Relaxed point defects in ZrTa3C4 (Pm-3m)

Each is one defect in a periodic cell, named by the atoms that it adds and removes. Nearby atoms may have rearranged, and its site needn't be the most stable one. Unless it was free, the lattice is the bulk crystal's, which may come from another functional.

One interstitial H atom (C8HTa6Zr2), relaxed in r2SCAN with the lattice free:
17
Lattice="4.5305 4.5305 -0.0298 4.5305 -0.0298 4.5305 0.0298 -4.5305 -4.5305" pbc="T T T"
Zr 0.038 -4.527 -4.517
C 2.243 -2.322 -2.313
C 4.554 -0.011 -2.288
H 2.897 -1.667 -1.658
C 4.554 -2.297 -0.001
C 2.268 -0.011 -0.001
Zr 4.531 -0.034 -0.024
C 6.812 -0.025 -0.016
C 4.54 2.248 -0.016
Ta 6.779 2.214 0.113
Ta 6.779 0.104 2.224
Ta 4.669 2.214 2.224
Ta 9.017 2.24 2.249
Ta 6.805 4.452 2.249
C 4.54 -0.025 2.257
C 6.822 2.257 2.267
Ta 6.805 2.24 4.461
